Relaxed surfaces of InZr3N2 (P63/mmc)

Miller indices refer to the conventional cell with roughly a = 3.3 Å, c = 20.4 Å. A slab's termination, or an adsorbate's site, needn't be the most stable one. Unless it was free, the lattice is the bulk crystal's, which may come from another functional.

A (0001) slab with H added as an adsorbate (HIn6N12Zr18), relaxed in RPBE with the first 27 atoms held:
37
Lattice="0 5.6974 0 -4.9341 2.8487 0 0 0 33.0056" pbc="T T F"
In 0 0 6.206
In -1.645 2.849 6.206
In -3.289 5.697 6.206
Zr -3.289 1.899 8.744
Zr 0 1.899 8.744
Zr -1.645 4.748 8.744
N -1.645 0.95 10.052
N -3.289 3.798 10.052
N 0 3.798 10.052
Zr 0 0 11.383
Zr -1.645 2.849 11.383
Zr -3.289 5.697 11.383
N -3.289 1.899 12.714
N 0 1.899 12.714
N -1.645 4.748 12.714
Zr -1.645 0.95 13.989
Zr -3.289 3.798 13.989
Zr 0 3.798 13.989
In 0 0 16.516
In -1.645 2.849 16.516
In -3.289 5.697 16.516
Zr -1.645 0.95 19.044
Zr -3.289 3.798 19.044
Zr 0 3.798 19.044
N -3.289 1.899 20.319
N 0 1.899 20.319
N -1.645 4.748 20.319
Zr 0 0 21.636
Zr -1.645 2.849 21.668
Zr -3.289 5.697 21.668
N -1.625 0.938 22.976
N -3.309 3.787 22.976
N 0 3.82 22.976
Zr -3.307 1.91 24.252
Zr 0 1.878 24.252
Zr -1.627 4.758 24.252
H 0 0 25.248

A (0001) slab with H added as an adsorbate (HIn6N12Zr18), relaxed in RPBE with the first 27 atoms held:
37
Lattice="0 5.6974 0 -4.9341 2.8487 0 0 0 33.0056" pbc="T T F"
In 0 0 6.206
In -1.645 2.849 6.206
In -3.289 5.697 6.206
Zr -3.289 1.899 8.744
Zr 0 1.899 8.744
Zr -1.645 4.748 8.744
N -1.645 0.95 10.052
N -3.289 3.798 10.052
N 0 3.798 10.052
Zr 0 0 11.383
Zr -1.645 2.849 11.383
Zr -3.289 5.697 11.383
N -3.289 1.899 12.714
N 0 1.899 12.714
N -1.645 4.748 12.714
Zr -1.645 0.95 13.989
Zr -3.289 3.798 13.989
Zr 0 3.798 13.989
In 0 0 16.516
In -1.645 2.849 16.516
In -3.289 5.697 16.516
Zr -1.645 0.95 19.044
Zr -3.289 3.798 19.044
Zr 0 3.798 19.044
N -3.289 1.899 20.319
N 0 1.899 20.319
N -1.645 4.748 20.319
Zr -4.925 2.843 21.652
Zr -1.645 2.859 21.652
Zr -3.298 5.692 21.652
N -1.645 0.95 22.935
N -3.289 3.798 22.985
N 0 3.798 22.985
Zr -3.254 1.879 24.272
Zr -0.035 1.879 24.272
Zr -1.645 4.788 24.272
H -1.645 0.95 25.432
